Relaxed structures: P-6m2 TaN(11-20) on Aem2 Bi2TeO5(100)

6 cells of TaN(11-20) on 2 of Bi2TeO5(100), with [0001] along [011]; the film is strained by +4.7% and −1.7% in the plane and −0.5% along its normal. The learned potential PET-MAD placed the film on the substrate, for up to three pairs of terminations. DFT then relaxed up to 6 Å on each side of the interface, with the rest of the substrate held and the rest of the film rigid, and the same atoms of each slab alone.

The interface (32 Bi, 48 N, 80 O, 48 Ta and 16 Te atoms), relaxed in r2SCAN+rVV10:
224
Lattice="-2.7472 8.2197 0 -10.9889 0 0 0 0 48" pbc="T T F"
O -9.39 2.393 7.019
O -3.895 2.393 7.019
O -9.375 5.812 7.021
O -3.881 5.812 7.021
Bi -10.747 4.11 7.602
Bi -5.252 4.11 7.602
Te -8.016 1.324 7.716
Te -2.521 1.324 7.716
Te -8.012 6.899 7.714
Te -2.518 6.899 7.714
O -6.926 2.601 8.557
O -1.432 2.601 8.557
O -12.404 5.635 8.56
O -6.91 5.635 8.56
O -8.867 0.672 9.247
O -3.373 0.672 9.247
O -8.869 7.555 9.241
O -3.374 7.555 9.241
O -10.091 4.103 9.54
O -4.597 4.103 9.54
Bi -8.156 4.109 10.579
Bi -2.662 4.109 10.579
Bi -10.759 1.394 10.704
Bi -5.265 1.394 10.704
Bi -10.76 6.827 10.705
Bi -5.265 6.827 10.705
O -9.218 2.643 11.756
O -3.724 2.643 11.756
O -9.218 5.577 11.756
O -3.724 5.577 11.756
O -9.638 0 11.966
O -6.891 0 11.966
O -4.143 0 11.966
O -1.396 0 11.966
O -6.471 2.643 12.175
O -0.977 2.643 12.175
O -11.966 5.577 12.175
O -6.471 5.577 12.175
Bi -8.009 1.397 13.228
Bi -2.515 1.397 13.228
Bi -8.009 6.823 13.228
Bi -2.515 6.823 13.228
Bi -10.911 4.11 13.354
Bi -5.416 4.11 13.354
O -7.356 4.11 14.375
O -1.861 4.11 14.375
O -6.117 0.735 14.697
O -0.622 0.735 14.697
O -11.611 7.485 14.697
O -6.117 7.485 14.697
O -9.666 2.611 15.377
O -4.172 2.611 15.377
O -9.666 5.608 15.377
O -4.172 5.608 15.377
Te -10.711 1.31 16.221
Te -5.216 1.31 16.221
Te -10.711 6.91 16.221
Te -5.216 6.91 16.221
Bi -8.086 4.11 16.304
Bi -2.591 4.11 16.304
O -6.562 2.386 16.969
O -1.068 2.386 16.969
O -12.057 5.833 16.969
O -6.562 5.833 16.969
O -9.31 2.386 18.483
O -3.815 2.386 18.483
O -9.31 5.833 18.483
O -3.815 5.833 18.483
Bi -10.833 4.11 19.148
Bi -5.338 4.11 19.148
Te -7.964 1.31 19.231
Te -2.469 1.31 19.231
Te -7.964 6.91 19.231
Te -2.469 6.91 19.231
O -6.919 2.611 20.075
O -1.425 2.611 20.075
O -12.413 5.608 20.075
O -6.919 5.608 20.075
O -8.864 0.735 20.755
O -3.369 0.735 20.755
O -8.864 7.485 20.755
O -3.369 7.485 20.755
O -10.103 4.11 21.077
O -4.608 4.11 21.077
Bi -8.164 4.11 22.098
Bi -2.669 4.11 22.098
Bi -10.757 1.397 22.224
Bi -5.262 1.397 22.224
Bi -10.757 6.823 22.224
Bi -5.262 6.823 22.224
O -9.218 2.643 23.277
O -3.724 2.643 23.277
O -9.218 5.577 23.277
O -3.724 5.577 23.277
O -9.638 0 23.487
O -6.891 0 23.487
O -4.143 0 23.487
O -1.396 0 23.487
O -12.092 5.54 23.574
O -6.438 2.621 23.721
O -6.576 5.475 23.675
O -0.912 2.527 23.78
Bi -2.539 6.81 24.629
Bi -8.056 1.48 24.744
Bi -8.102 6.839 24.674
Bi -2.541 1.445 24.77
Bi -10.972 4.067 25.003
Bi -5.543 4.164 25.009
O -1.967 3.515 25.865
O -10.332 7.544 25.995
O -7.286 3.502 26.072
O -6.104 6.303 26.256
O -1.367 0 26.454
O -9.94 2.689 26.452
O -11.74 5.5 27.05
O -3.678 5.49 27.057
O -8.967 5.585 27.338
O -4.007 2.433 27.479
Te -4.884 6.909 27.518
Bi -8.575 3.522 27.74
Te -10.454 6.736 27.658
Bi -2.379 4.014 27.799
Te -5.536 1.82 28.502
Te -10.172 0.579 28.636
O -10.774 3.5 29.764
O -5.73 4.851 29.761
O -11.712 6.075 29.791
O -6.684 7.496 29.76
Ta -5.062 0.389 30.93
Ta -11.007 1.841 30.922
Ta -5.987 3.234 30.937
Ta -6.836 5.939 30.933
Ta -12.851 7.251 30.928
Ta -11.866 4.546 30.981
N -6.96 1.347 31.099
N -1.936 2.709 31.148
N -7.875 4.091 31.15
N -2.866 5.448 31.175
N -8.818 6.824 31.164
N -3.776 8.191 31.188
N -9.576 0.653 32.314
N -4.537 2.038 32.291
Ta -2.336 1.097 32.399
Ta -8.31 2.47 32.381
N -10.48 3.405 32.418
Ta -3.256 3.849 32.408
N -5.453 4.779 32.419
Ta -9.194 5.222 32.417
N -11.382 6.121 32.434
Ta -4.17 6.592 32.419
N -6.354 7.495 32.418
Ta -10.142 7.958 32.389
Ta -4.897 0.423 33.852
N -7.053 1.328 33.869
Ta -10.849 1.786 33.866
N -2.011 2.691 33.889
Ta -5.812 3.16 33.857
N -7.96 4.065 33.889
Ta -11.765 4.525 33.888
N -2.923 5.438 33.902
Ta -6.725 5.9 33.879
N -8.875 6.812 33.894
Ta -12.681 7.269 33.867
N -3.838 8.178 33.902
N -9.554 0.648 35.321
Ta -2.382 1.095 35.323
N -4.524 2.017 35.318
Ta -8.331 2.466 35.315
N -10.471 3.384 35.332
Ta -3.297 3.834 35.323
N -5.437 4.753 35.331
Ta -9.243 5.207 35.327
N -11.388 6.133 35.335
Ta -4.211 6.575 35.33
N -6.353 7.503 35.332
Ta -10.163 7.949 35.317
Ta -4.899 0.413 36.782
N -7.027 1.334 36.775
Ta -10.851 1.783 36.782
N -1.99 2.704 36.775
Ta -5.814 3.153 36.782
N -7.943 4.074 36.775
Ta -11.767 4.523 36.782
N -2.906 5.443 36.775
Ta -6.73 5.893 36.782
N -8.859 6.813 36.775
Ta -12.682 7.262 36.782
N -3.822 8.183 36.775
N -9.562 0.646 38.208
Ta -2.378 1.097 38.223
N -4.526 2.016 38.208
Ta -8.331 2.467 38.223
N -10.478 3.386 38.208
Ta -3.294 3.837 38.223
N -5.441 4.756 38.208
Ta -9.247 5.207 38.223
N -11.393 6.126 38.208
Ta -4.21 6.577 38.223
N -6.357 7.496 38.208
Ta -10.162 7.947 38.223
Ta -4.882 0.417 39.735
N -7.035 1.346 39.718
Ta -10.834 1.787 39.735
N -1.999 2.716 39.718
Ta -5.798 3.157 39.735
N -7.951 4.086 39.718
Ta -11.75 4.527 39.735
N -2.915 5.456 39.718
Ta -6.713 5.896 39.735
N -8.867 6.826 39.718
Ta -12.666 7.266 39.735
N -3.83 8.196 39.718
N -9.45 0.666 41.002
Ta -2.535 1.096 41.034
N -4.413 2.036 41.002
Ta -8.488 2.466 41.034
N -10.366 3.406 41.002
Ta -3.451 3.836 41.034
N -5.329 4.776 41.002
Ta -9.403 5.206 41.034
N -11.281 6.146 41.002
Ta -4.367 6.576 41.034
N -6.245 7.516 41.002
Ta -10.319 7.946 41.034

The strained slab of P-6m2 TaN(11-20) alone (48 N and 48 Ta atoms), relaxed in r2SCAN+rVV10:
96
Lattice="-2.7472 8.2197 0 -10.9889 0 0 0 0 23.04" pbc="T T F"
Ta -5.038 0.455 6.536
Ta -10.991 1.825 6.536
Ta -5.954 3.195 6.536
Ta -11.906 4.565 6.536
Ta -6.87 5.935 6.536
Ta -12.822 7.305 6.536
N -0.946 0.019 6.604
N -6.899 1.389 6.604
N -1.862 2.759 6.604
N -7.814 4.129 6.604
N -2.778 5.499 6.604
N -8.73 6.869 6.604
N -9.536 0.699 7.862
Ta -2.358 1.131 7.864
N -4.499 2.068 7.862
Ta -8.31 2.501 7.864
N -10.451 3.438 7.862
Ta -3.274 3.871 7.864
N -5.415 4.808 7.862
Ta -9.226 5.241 7.864
N -11.367 6.178 7.862
Ta -4.189 6.611 7.864
N -6.33 7.548 7.862
Ta -10.142 7.981 7.864
Ta -4.884 0.448 9.349
Ta -10.836 1.818 9.349
Ta -5.799 3.188 9.349
Ta -11.752 4.558 9.349
Ta -6.715 5.928 9.349
Ta -12.667 7.298 9.349
N -7.043 1.359 9.351
N -2.007 2.729 9.351
N -7.959 4.099 9.351
N -2.923 5.469 9.351
N -8.875 6.839 9.351
N -3.838 8.209 9.351
N -9.547 0.68 10.804
Ta -2.371 1.129 10.793
N -4.51 2.05 10.804
Ta -8.324 2.499 10.793
N -10.463 3.42 10.804
Ta -3.287 3.869 10.793
N -5.426 4.79 10.804
Ta -9.239 5.239 10.793
N -11.378 6.16 10.804
Ta -4.203 6.609 10.793
N -6.342 7.53 10.804
Ta -10.155 7.979 10.793
N -7.022 1.365 12.246
N -1.985 2.735 12.246
N -7.938 4.105 12.246
N -2.901 5.475 12.246
N -8.853 6.845 12.246
N -3.817 8.214 12.246
Ta -4.893 0.444 12.254
Ta -10.846 1.814 12.254
Ta -5.809 3.184 12.254
Ta -11.761 4.554 12.254
Ta -6.725 5.924 12.254
Ta -12.677 7.294 12.254
N -9.557 0.677 13.679
Ta -2.373 1.129 13.695
N -4.52 2.047 13.679
Ta -8.325 2.499 13.695
N -10.472 3.417 13.679
Ta -3.289 3.869 13.695
N -5.436 4.787 13.679
Ta -9.241 5.239 13.695
N -11.388 6.157 13.679
Ta -4.205 6.608 13.695
N -6.351 7.527 13.679
Ta -10.157 7.978 13.695
N -1.078 0.007 15.19
Ta -4.876 0.448 15.207
N -7.03 1.377 15.19
Ta -10.829 1.818 15.207
N -1.993 2.747 15.19
Ta -5.792 3.188 15.207
N -7.946 4.117 15.19
Ta -11.744 4.558 15.207
N -2.909 5.487 15.19
Ta -6.708 5.928 15.207
N -8.861 6.857 15.19
Ta -12.66 7.298 15.207
N -9.444 0.698 16.473
Ta -2.53 1.127 16.506
N -4.408 2.067 16.473
Ta -8.482 2.497 16.506
N -10.36 3.438 16.473
Ta -3.446 3.867 16.506
N -5.324 4.807 16.473
Ta -9.398 5.237 16.506
N -11.276 6.177 16.473
Ta -4.361 6.607 16.506
N -6.239 7.547 16.473
Ta -10.314 7.977 16.506
